Relaxed structures from a DFT study of Pt on Ru's site at the basal ⟨a⟩ edge dislocation in Ru (P63/mmc)

They can include metastable forms and reference structures, such as a clean host or a free molecule. Learned potentials proposed many of the starting structures, and made any amorphous part.

The defect in the dipole's cell (PtRu743), relaxed in PBEsol with the first 504 atoms held:
744
Lattice="41.8698 0 0 0.0729 25.5336 2.3305 0 0 9.3219" pbc="T T T"
Ru 9.901 5.577 0.554
Ru 4.471 1.298 0.74
Ru 15.733 1.311 0.733
Ru 7.262 1.406 0.698
Ru 10.095 1.443 0.69
Ru 12.938 1.419 0.696
Ru 4.173 5.471 0.749
Ru 16.022 5.474 0.738
Ru 7.103 5.578 0.681
Ru 13.245 5.621 0.669
Ru 35.215 0.752 0.82
Ru 37.989 0.869 0.803
Ru 40.768 1.008 0.784
Ru 1.676 1.15 0.764
Ru 18.534 1.159 0.763
Ru 29.698 4.915 0.788
Ru 32.416 4.92 0.789
Ru 26.981 4.971 0.786
Ru 35.134 4.976 0.785
Ru 24.264 5.072 0.781
Ru 37.849 5.077 0.781
Ru 21.541 5.201 0.775
Ru 40.57 5.202 0.775
Ru 1.43 5.335 0.768
Ru 18.815 5.339 0.767
Ru 8.628 3.496 1.405
Ru 11.547 3.532 1.365
Ru 0.19 3.17 1.537
Ru 20.036 3.173 1.536
Ru 2.963 3.311 1.514
Ru 17.249 3.324 1.504
Ru 5.788 3.47 1.456
Ru 14.428 3.473 1.461
Ru 31.063 7.032 1.546
Ru 25.691 7.139 1.548
Ru 28.376 7.061 1.546
Ru 33.751 7.065 1.547
Ru 36.436 7.144 1.549
Ru 36.339 11.405 1.531
Ru 38.963 11.541 1.546
Ru 38.817 15.85 1.534
Ru 28.304 2.821 1.577
Ru 31.051 2.791 1.58
Ru 33.801 2.825 1.576
Ru 25.554 2.906 1.566
Ru 36.548 2.911 1.566
Ru 22.799 3.031 1.552
Ru 39.3 3.033 1.553
Ru 23.013 7.254 1.551
Ru 39.115 7.257 1.551
Ru 20.35 7.39 1.56
Ru 41.782 7.389 1.557
Ru 2.553 7.53 1.575
Ru 17.712 7.539 1.58
Ru 5.15 7.698 1.622
Ru 15.136 7.723 1.636
Ru 41.578 11.687 1.561
Ru 2.316 11.837 1.58
Ru 17.971 11.848 1.583
Ru 4.92 11.984 1.602
Ru 15.368 11.998 1.605
Ru 7.533 12.089 1.621
Ru 10.146 12.115 1.636
Ru 12.755 12.094 1.623
Ru 41.43 16 1.55
Ru 2.19 16.139 1.56
Ru 4.835 16.262 1.568
Ru 7.493 16.35 1.574
Ru 15.468 16.273 1.569
Ru 10.153 16.38 1.577
Ru 12.812 16.356 1.575
Ru 7.663 7.888 1.708
Ru 12.62 7.874 1.74
Ru 10.159 7.818 1.769
Ru 11.422 5.6 2.842
Ru 8.68 5.588 2.918
Ru 8.665 1.425 3.028
Ru 11.523 1.447 3.008
Ru 14.332 1.374 3.049
Ru 5.598 5.536 3.048
Ru 36.601 0.806 3.144
Ru 39.378 0.937 3.123
Ru 0.287 1.079 3.105
Ru 19.927 1.083 3.104
Ru 3.072 1.224 3.084
Ru 17.135 1.235 3.081
Ru 5.876 1.366 3.051
Ru 28.34 4.937 3.118
Ru 31.057 4.91 3.119
Ru 33.775 4.941 3.117
Ru 25.622 5.018 3.114
Ru 36.492 5.023 3.114
Ru 22.904 5.135 3.109
Ru 39.209 5.138 3.109
Ru 0.062 5.268 3.103
Ru 20.179 5.269 3.102
Ru 2.804 5.402 3.094
Ru 17.424 5.408 3.087
Ru 14.637 5.551 3.055
Ru 33.728 9.185 3.083
Ru 36.386 9.271 3.089
Ru 39.031 9.393 3.096
Ru 20.483 9.535 3.108
Ru 41.662 9.532 3.106
Ru 2.405 9.682 3.123
Ru 17.877 9.694 3.126
Ru 38.906 13.695 3.076
Ru 41.514 13.845 3.095
Ru 2.259 13.991 3.11
Ru 4.883 14.128 3.126
Ru 15.413 14.139 3.127
Ru 7.516 14.218 3.138
Ru 12.781 14.225 3.141
Ru 10.149 14.255 3.145
Ru 38.666 18.003 3.083
Ru 41.309 18.143 3.099
Ru 2.106 18.274 3.105
Ru 4.784 18.389 3.108
Ru 15.529 18.399 3.109
Ru 7.47 18.469 3.11
Ru 10.157 18.503 3.111
Ru 12.845 18.476 3.11
Ru 38.25 22.219 3.148
Ru 41.029 22.362 3.119
Ru 1.918 22.499 3.104
Ru 4.67 22.621 3.091
Ru 15.664 22.633 3.09
Ru 7.418 22.709 3.08
Ru 10.166 22.745 3.076
Ru 12.916 22.717 3.08
Ru 33.83 0.711 3.159
Ru 4.992 9.849 3.151
Ru 15.295 9.866 3.158
Ru 7.577 9.971 3.202
Ru 10.145 9.992 3.228
Ru 12.716 9.982 3.209
Ru 10.095 3.496 3.707
Ru 12.965 3.523 3.729
Ru 4.374 3.387 3.818
Ru 15.847 3.402 3.819
Ru 7.219 3.535 3.766
Ru 6.004 24.78 3.836
Ru 14.339 24.794 3.835
Ru 8.776 24.852 3.818
Ru 11.563 24.857 3.816
Ru 29.679 2.797 3.911
Ru 32.426 2.8 3.909
Ru 35.174 2.863 3.902
Ru 24.178 2.965 3.89
Ru 37.924 2.969 3.89
Ru 21.42 3.101 3.875
Ru 40.679 3.101 3.876
Ru 1.574 3.241 3.858
Ru 18.645 3.248 3.851
Ru 29.719 7.038 3.877
Ru 32.407 7.041 3.877
Ru 27.032 7.095 3.877
Ru 35.094 7.098 3.878
Ru 24.351 7.192 3.88
Ru 37.776 7.198 3.88
Ru 21.679 7.32 3.885
Ru 40.451 7.322 3.884
Ru 1.236 7.458 3.894
Ru 19.028 7.463 3.896
Ru 3.858 7.61 3.922
Ru 16.419 7.627 3.931
Ru 37.652 11.47 3.869
Ru 40.271 11.614 3.884
Ru 1.012 11.762 3.901
Ru 3.618 11.914 3.922
Ru 16.671 11.926 3.925
Ru 6.225 12.043 3.942
Ru 14.065 12.057 3.946
Ru 40.121 15.926 3.873
Ru 0.873 16.07 3.886
Ru 3.511 16.205 3.895
Ru 16.792 16.215 3.895
Ru 6.163 16.311 3.901
Ru 14.141 16.321 3.902
Ru 8.823 16.374 3.906
Ru 11.482 16.376 3.906
Ru 39.795 20.197 3.889
Ru 0.649 20.329 3.881
Ru 3.369 20.455 3.876
Ru 16.955 20.466 3.876
Ru 6.086 20.557 3.871
Ru 8.803 20.618 3.868
Ru 11.521 20.618 3.868
Ru 14.239 20.567 3.871
Ru 36.747 24.236 3.919
Ru 39.541 24.381 3.892
Ru 0.451 24.524 3.873
Ru 3.228 24.663 3.855
Ru 17.116 24.674 3.852
Ru 6.408 7.809 3.983
Ru 13.884 7.835 4.021
Ru 8.841 12.116 3.961
Ru 11.449 12.112 3.962
Ru 8.9 7.882 4.086
Ru 11.399 7.853 4.086
Ru 10.269 5.571 5.209
Ru 13.051 5.58 5.301
Ru 40.768 1.008 5.445
Ru 1.677 1.151 5.426
Ru 18.533 1.158 5.423
Ru 4.471 1.296 5.399
Ru 15.732 1.314 5.398
Ru 7.263 1.408 5.362
Ru 10.099 1.441 5.35
Ru 12.938 1.415 5.354
Ru 29.699 4.918 5.45
Ru 32.417 4.917 5.449
Ru 26.981 4.971 5.446
Ru 35.133 4.976 5.447
Ru 24.264 5.072 5.442
Ru 37.85 5.078 5.442
Ru 21.542 5.2 5.436
Ru 40.57 5.203 5.437
Ru 1.424 5.335 5.429
Ru 18.805 5.34 5.428
Ru 4.2 5.466 5.408
Ru 16.055 5.485 5.403
Ru 6.974 5.611 5.356
Ru 35.058 9.222 5.416
Ru 37.711 9.328 5.423
Ru 40.349 9.462 5.431
Ru 1.101 9.605 5.444
Ru 19.177 9.613 5.447
Ru 37.604 13.618 5.395
Ru 40.21 13.77 5.416
Ru 0.951 13.918 5.433
Ru 3.57 14.062 5.449
Ru 39.986 18.074 5.423
Ru 0.77 18.21 5.434
Ru 3.444 18.335 5.437
Ru 6.126 18.435 5.439
Ru 14.188 18.442 5.44
Ru 8.813 18.493 5.441
Ru 11.502 18.498 5.441
Ru 0.54 22.431 5.442
Ru 3.295 22.563 5.428
Ru 17.041 22.574 5.428
Ru 6.044 22.671 5.416
Ru 8.793 22.734 5.408
Ru 11.54 22.739 5.406
Ru 14.29 22.681 5.415
Ru 35.215 0.753 5.481
Ru 37.99 0.869 5.463
Ru 3.703 9.761 5.466
Ru 16.585 9.782 5.469
Ru 6.28 9.925 5.505
Ru 14.003 9.938 5.516
Ru 16.725 14.076 5.45
Ru 6.198 14.183 5.463
Ru 8.833 14.246 5.474
Ru 14.098 14.19 5.466
Ru 11.465 14.251 5.474
Ru 39.644 22.291 5.46
Ru 8.864 9.995 5.552
Ru 11.425 9.997 5.553
Ru 8.654 3.524 6.037
Ru 5.778 3.46 6.131
Ru 11.563 3.492 6.06
Ru 14.411 3.491 6.104
Ru 10.173 24.868 6.145
Ru 28.303 2.821 6.237
Ru 31.052 2.791 6.241
Ru 33.8 2.825 6.238
Ru 25.555 2.905 6.227
Ru 36.549 2.911 6.227
Ru 22.8 3.03 6.213
Ru 39.301 3.033 6.214
Ru 0.189 3.17 6.199
Ru 20.034 3.174 6.195
Ru 2.968 3.313 6.171
Ru 17.253 3.323 6.17
Ru 31.063 7.032 6.207
Ru 25.691 7.139 6.209
Ru 28.375 7.061 6.207
Ru 33.75 7.065 6.208
Ru 36.436 7.144 6.209
Ru 23.013 7.254 6.212
Ru 39.115 7.258 6.212
Ru 20.35 7.39 6.219
Ru 41.782 7.389 6.219
Ru 2.556 7.528 6.234
Ru 17.717 7.541 6.242
Ru 36.338 11.404 6.192
Ru 38.963 11.541 6.207
Ru 41.578 11.687 6.222
Ru 2.316 11.837 6.241
Ru 17.971 11.849 6.244
Ru 38.818 15.85 6.194
Ru 41.43 15.999 6.211
Ru 2.19 16.139 6.221
Ru 4.835 16.262 6.229
Ru 7.493 16.349 6.235
Ru 15.468 16.273 6.23
Ru 10.152 16.38 6.238
Ru 12.812 16.356 6.235
Ru 38.414 20.13 6.224
Ru 41.158 20.264 6.215
Ru 2.01 20.394 6.209
Ru 4.727 20.509 6.204
Ru 15.597 20.52 6.204
Ru 7.445 20.594 6.2
Ru 10.162 20.626 6.198
Ru 12.879 20.6 6.2
Ru 38.146 24.308 6.234
Ru 40.931 24.453 6.213
Ru 1.84 24.595 6.194
Ru 18.507 24.604 6.193
Ru 4.617 24.726 6.174
Ru 15.727 24.736 6.174
Ru 7.388 24.823 6.159
Ru 12.949 24.831 6.153
Ru 5.148 7.696 6.282
Ru 15.139 7.734 6.302
Ru 4.92 11.984 6.263
Ru 15.369 11.998 6.266
Ru 7.533 12.088 6.28
Ru 10.145 12.115 6.297
Ru 12.755 12.094 6.286
Ru 10.139 7.82 6.431
Ru 7.669 7.877 6.381
Ru 12.633 7.89 6.387
Ru 8.727 5.606 7.514
Ru 11.46 5.591 7.553
Ru 3.073 1.223 7.745
Ru 17.135 1.237 7.741
Ru 5.872 1.363 7.715
Ru 8.673 1.441 7.674
Ru 11.529 1.432 7.689
Ru 14.325 1.382 7.705
Ru 5.578 5.539 7.727
Ru 14.614 5.551 7.693
Ru 33.728 9.184 7.744
Ru 38.906 13.695 7.737
Ru 38.669 18.001 7.742
Ru 7.418 22.709 7.742
Ru 10.167 22.744 7.737
Ru 12.915 22.716 7.74
Ru 33.826 0.711 7.824
Ru 36.601 0.808 7.803
Ru 39.378 0.937 7.785
Ru 0.286 1.079 7.766
Ru 19.926 1.083 7.765
Ru 28.34 4.937 7.779
Ru 31.057 4.91 7.78
Ru 33.775 4.941 7.779
Ru 25.622 5.018 7.775
Ru 36.492 5.023 7.775
Ru 22.904 5.135 7.77
Ru 39.209 5.138 7.77
Ru 0.06 5.268 7.764
Ru 20.178 5.269 7.763
Ru 2.807 5.401 7.752
Ru 17.427 5.41 7.752
Ru 36.386 9.271 7.75
Ru 39.031 9.393 7.757
Ru 20.483 9.535 7.768
Ru 41.662 9.532 7.768
Ru 2.405 9.682 7.783
Ru 17.878 9.694 7.788
Ru 4.992 9.846 7.812
Ru 15.296 9.871 7.82
Ru 41.515 13.844 7.756
Ru 2.259 13.991 7.771
Ru 4.883 14.127 7.786
Ru 15.413 14.14 7.789
Ru 7.516 14.219 7.8
Ru 12.781 14.225 7.801
Ru 10.149 14.255 7.806
Ru 41.309 18.143 7.761
Ru 2.105 18.275 7.767
Ru 4.785 18.389 7.769
Ru 15.53 18.399 7.77
Ru 7.469 18.47 7.771
Ru 10.158 18.503 7.772
Ru 12.845 18.476 7.771
Ru 38.255 22.221 7.804
Ru 41.028 22.362 7.781
Ru 1.919 22.499 7.765
Ru 4.671 22.622 7.751
Ru 15.664 22.633 7.752
Ru 7.572 9.978 7.861
Ru 10.147 9.992 7.889
Ru 12.711 9.979 7.872
Ru 7.233 3.523 8.403
Ru 10.09 3.501 8.373
Ru 12.978 3.547 8.415
Ru 21.419 3.101 8.536
Ru 40.678 3.101 8.538
Ru 1.576 3.241 8.517
Ru 18.647 3.249 8.515
Ru 4.365 3.387 8.488
Ru 15.836 3.402 8.469
Ru 29.719 7.039 8.538
Ru 32.407 7.04 8.538
Ru 27.032 7.094 8.539
Ru 35.094 7.1 8.539
Ru 24.351 7.193 8.541
Ru 37.776 7.197 8.541
Ru 21.679 7.32 8.545
Ru 40.451 7.322 8.545
Ru 37.652 11.469 8.53
Ru 40.271 11.614 8.545
Ru 40.12 15.926 8.534
Ru 0.873 16.071 8.547
Ru 39.789 20.197 8.549
Ru 0.649 20.33 8.542
Ru 3.37 20.455 8.537
Ru 16.956 20.466 8.537
Ru 6.086 20.557 8.532
Ru 8.803 20.615 8.529
Ru 11.521 20.622 8.529
Ru 14.238 20.566 8.532
Ru 0.45 24.524 8.534
Ru 3.229 24.663 8.515
Ru 17.116 24.675 8.513
Ru 6.003 24.781 8.498
Ru 8.778 24.85 8.479
Ru 14.338 24.793 8.495
Ru 11.565 24.858 8.479
Ru 29.678 2.797 8.571
Ru 32.425 2.8 8.572
Ru 35.175 2.863 8.563
Ru 24.178 2.964 8.551
Ru 37.923 2.969 8.551
Ru 1.237 7.458 8.554
Ru 19.03 7.463 8.559
Ru 3.858 7.607 8.583
Ru 16.42 7.631 8.595
Ru 1.012 11.762 8.562
Ru 3.618 11.912 8.583
Ru 16.671 11.928 8.587
Ru 6.224 12.047 8.604
Ru 8.841 12.112 8.62
Ru 11.449 12.118 8.625
Ru 14.064 12.053 8.607
Ru 3.511 16.204 8.556
Ru 16.792 16.216 8.557
Ru 6.163 16.312 8.562
Ru 14.141 16.32 8.564
Ru 8.823 16.373 8.567
Ru 11.483 16.377 8.567
Ru 36.747 24.234 8.578
Ru 39.541 24.382 8.554
Ru 6.411 7.811 8.66
Ru 13.888 7.837 8.66
Ru 8.905 7.877 8.739
Ru 11.405 7.865 8.753
Ru 35.058 9.221 10.077
Ru 37.71 9.328 10.084
Ru 40.349 9.461 10.092
Ru 1.102 9.605 10.105
Ru 19.177 9.613 10.107
Ru 3.701 9.763 10.126
Ru 16.581 9.779 10.133
Ru 37.604 13.62 10.057
Ru 40.21 13.77 10.077
Ru 0.951 13.918 10.094
Ru 3.57 14.063 10.11
Ru 16.725 14.075 10.112
Ru 6.198 14.181 10.124
Ru 8.833 14.248 10.134
Ru 11.465 14.249 10.136
Ru 14.098 14.192 10.126
Ru 39.985 18.074 10.086
Ru 0.77 18.21 10.094
Ru 3.444 18.335 10.098
Ru 6.126 18.434 10.101
Ru 14.188 18.444 10.101
Ru 8.813 18.495 10.102
Ru 11.502 18.497 10.102
Ru 39.642 22.291 10.123
Ru 0.54 22.431 10.102
Ru 3.295 22.563 10.089
Ru 17.041 22.575 10.089
Ru 6.044 22.671 10.077
Ru 8.793 22.735 10.068
Ru 11.541 22.739 10.069
Ru 14.289 22.68 10.076
Ru 6.283 9.923 10.167
Ru 14.004 9.938 10.177
Ru 8.863 10.001 10.21
Ru 11.424 9.991 10.218
Ru 4.617 24.724 10.837
Ru 15.725 24.739 10.833
Ru 7.392 24.823 10.816
Ru 12.953 24.833 10.817
Ru 10.167 24.869 10.807
Ru 38.411 20.131 10.888
Ru 41.159 20.264 10.876
Ru 2.01 20.394 10.87
Ru 4.728 20.509 10.865
Ru 15.597 20.52 10.865
Ru 7.445 20.593 10.861
Ru 10.162 20.626 10.859
Ru 12.88 20.6 10.861
Ru 38.145 24.309 10.896
Ru 40.932 24.453 10.874
Ru 1.84 24.595 10.855
Ru 18.506 24.604 10.854
Ru 26.879 0.746 0.823
Ru 29.654 0.681 0.84
Ru 32.441 0.686 0.839
Ru 24.102 0.865 0.804
Ru 21.319 1.009 0.784
Ru 28.513 15.541 1.447
Ru 31.077 15.543 1.428
Ru 28.44 11.311 1.515
Ru 31.072 11.28 1.511
Ru 33.706 11.315 1.517
Ru 25.808 11.396 1.529
Ru 23.186 11.535 1.545
Ru 25.922 15.644 1.507
Ru 33.652 15.555 1.456
Ru 36.232 15.683 1.505
Ru 23.34 15.839 1.53
Ru 20.736 16.003 1.549
Ru 20.575 11.69 1.563
Ru 18.111 16.149 1.562
Ru 28.599 17.646 2.948
Ru 31.089 17.72 2.878
Ru 33.557 17.656 2.938
Ru 28.468 13.441 3.03
Ru 31.078 13.42 3.02
Ru 33.689 13.445 3.038
Ru 26.076 17.819 3.034
Ru 36.076 17.835 3.033
Ru 25.491 0.802 3.144
Ru 22.711 0.935 3.125
Ru 28.409 9.179 3.081
Ru 31.069 9.156 3.079
Ru 25.753 9.263 3.087
Ru 23.109 9.388 3.096
Ru 25.85 13.535 3.052
Ru 36.302 13.548 3.054
Ru 23.248 13.69 3.073
Ru 20.645 13.847 3.094
Ru 18.034 14.001 3.112
Ru 23.499 17.995 3.069
Ru 20.869 18.149 3.099
Ru 18.207 18.285 3.106
Ru 23.964 22.217 3.148
Ru 21.185 22.364 3.123
Ru 18.419 22.508 3.105
Ru 28.27 0.708 3.165
Ru 31.047 0.669 3.173
Ru 26.803 22.055 3.219
Ru 35.439 22.073 3.189
Ru 29.658 22.045 3.26
Ru 32.563 22.011 3.281
Ru 29.757 11.284 3.843
Ru 32.388 11.289 3.843
Ru 29.798 15.538 3.765
Ru 32.359 15.54 3.766
Ru 27.217 15.599 3.799
Ru 34.942 15.607 3.812
Ru 24.636 15.756 3.847
Ru 26.929 2.858 3.902
Ru 27.123 11.35 3.851
Ru 35.023 11.35 3.855
Ru 24.495 11.46 3.867
Ru 21.88 11.612 3.884
Ru 19.272 11.769 3.903
Ru 37.52 15.77 3.852
Ru 22.042 15.926 3.872
Ru 19.426 16.078 3.886
Ru 25.161 20.06 3.916
Ru 37.018 20.066 3.911
Ru 22.413 20.198 3.89
Ru 19.677 20.338 3.882
Ru 25.484 24.227 3.921
Ru 22.684 24.381 3.896
Ru 19.899 24.529 3.872
Ru 34.238 19.925 3.965
Ru 28.157 19.958 4.005
Ru 28.282 24.124 3.965
Ru 31.12 24.096 3.969
Ru 33.954 24.125 3.957
Ru 30.956 19.966 4.112
Ru 29.82 17.679 5.234
Ru 32.323 17.654 5.233
Ru 27.335 17.701 5.3
Ru 34.815 17.722 5.33
Ru 21.319 1.009 5.446
Ru 27.08 9.216 5.415
Ru 29.738 9.161 5.411
Ru 32.398 9.161 5.412
Ru 24.429 9.323 5.422
Ru 21.794 9.46 5.431
Ru 29.772 13.424 5.355
Ru 32.38 13.419 5.357
Ru 27.157 13.482 5.37
Ru 34.997 13.49 5.376
Ru 24.549 13.61 5.391
Ru 21.947 13.768 5.414
Ru 19.34 13.925 5.434
Ru 24.805 17.91 5.376
Ru 37.365 17.921 5.396
Ru 22.192 18.075 5.422
Ru 19.541 18.218 5.433
Ru 16.869 18.346 5.438
Ru 19.799 22.438 5.443
Ru 26.88 0.746 5.482
Ru 29.655 0.681 5.502
Ru 32.443 0.684 5.499
Ru 24.102 0.865 5.465
Ru 25.371 22.138 5.5
Ru 36.843 22.144 5.501
Ru 22.574 22.29 5.467
Ru 28.256 22.013 5.587
Ru 31.124 22.041 5.611
Ru 33.998 21.999 5.555
Ru 31.077 15.543 6.089
Ru 28.507 15.555 6.111
Ru 33.646 15.562 6.114
Ru 28.44 11.31 6.176
Ru 31.072 11.281 6.172
Ru 33.706 11.316 6.179
Ru 25.808 11.398 6.189
Ru 23.186 11.535 6.206
Ru 20.575 11.691 6.223
Ru 25.924 15.667 6.154
Ru 36.231 15.683 6.166
Ru 23.343 15.843 6.192
Ru 20.737 16.004 6.21
Ru 18.111 16.15 6.222
Ru 23.798 20.128 6.231
Ru 21.04 20.269 6.216
Ru 18.316 20.404 6.209
Ru 24.083 24.303 6.239
Ru 21.291 24.455 6.214
Ru 26.582 19.99 6.261
Ru 35.619 19.996 6.272
Ru 29.696 24.092 6.309
Ru 32.553 24.11 6.291
Ru 26.887 24.164 6.27
Ru 35.342 24.166 6.268
Ru 32.537 19.948 6.401
Ru 29.806 19.936 6.476
Ru 33.563 17.647 7.604
Ru 28.604 17.687 7.563
Ru 31.07 17.708 7.557
Ru 28.409 9.18 7.743
Ru 31.067 9.156 7.741
Ru 25.753 9.263 7.748
Ru 28.466 13.44 7.692
Ru 31.075 13.422 7.683
Ru 33.689 13.444 7.696
Ru 25.852 13.536 7.708
Ru 36.302 13.548 7.715
Ru 23.249 13.689 7.734
Ru 26.073 17.797 7.653
Ru 36.075 17.831 7.695
Ru 23.505 17.997 7.743
Ru 28.265 0.705 7.823
Ru 31.052 0.67 7.833
Ru 25.493 0.801 7.807
Ru 22.711 0.936 7.785
Ru 23.109 9.389 7.757
Ru 20.645 13.848 7.755
Ru 18.034 14.002 7.773
Ru 20.87 18.148 7.758
Ru 18.207 18.284 7.767
Ru 23.973 22.211 7.817
Ru 21.183 22.365 7.783
Ru 18.42 22.508 7.766
Ru 29.675 22.011 7.948
Ru 32.587 22.04 7.915
Ru 26.789 22.067 7.853
Ru 35.428 22.061 7.863
Ru 29.793 15.549 8.418
Ru 32.361 15.533 8.428
Ru 27.124 11.344 8.511
Ru 29.756 11.291 8.502
Ru 32.388 11.287 8.504
Ru 35.023 11.352 8.515
Ru 24.495 11.465 8.527
Ru 21.88 11.611 8.545
Ru 27.22 15.577 8.451
Ru 34.939 15.61 8.472
Ru 24.639 15.752 8.506
Ru 37.522 15.767 8.514
Ru 22.043 15.923 8.531
Ru 19.426 16.078 8.548
Ru 19.678 20.337 8.543
Ru 19.899 24.53 8.534
Ru 26.929 2.858 8.563
Ru 19.272 11.769 8.564
Ru 28.015 19.963 8.641
Ru 34.109 19.955 8.643
Ru 25.2 20.056 8.578
Ru 37.044 20.062 8.57
Ru 22.406 20.199 8.551
Ru 28.281 24.121 8.622
Ru 31.125 24.095 8.63
Ru 33.956 24.129 8.621
Ru 25.484 24.229 8.584
Ru 22.685 24.378 8.555
Ru 31.293 19.963 8.761
Ru 29.856 17.666 9.894
Ru 32.324 17.656 9.896
Ru 29.773 13.416 10.017
Ru 32.381 13.423 10.018
Ru 27.156 13.48 10.031
Ru 34.998 13.485 10.036
Pt 27.328 17.74 9.964
Ru 34.82 17.72 9.983
Ru 27.08 9.221 10.075
Ru 29.738 9.158 10.072
Ru 32.398 9.162 10.072
Ru 24.429 9.32 10.083
Ru 21.793 9.46 10.093
Ru 24.547 13.605 10.054
Ru 21.947 13.768 10.075
Ru 19.34 13.925 10.094
Ru 24.772 17.893 10.051
Ru 37.364 17.924 10.055
Ru 22.192 18.075 10.08
Ru 19.536 18.218 10.094
Ru 16.87 18.346 10.1
Ru 22.572 22.29 10.125
Ru 19.799 22.438 10.104
Ru 28.248 22.003 10.232
Ru 33.985 22.012 10.238
Ru 25.377 22.139 10.17
Ru 36.852 22.145 10.154
Ru 31.129 22.037 10.269
Ru 35.636 19.996 10.915
Ru 23.793 20.13 10.887
Ru 21.04 20.269 10.876
Ru 18.315 20.405 10.871
Ru 26.892 24.16 10.935
Ru 35.346 24.17 10.926
Ru 24.082 24.304 10.898
Ru 21.291 24.455 10.875
Ru 26.602 20.026 10.958
Ru 29.694 24.108 10.954
Ru 32.545 24.096 10.967
Ru 29.769 19.946 11.086
Ru 32.5 19.93 11.121
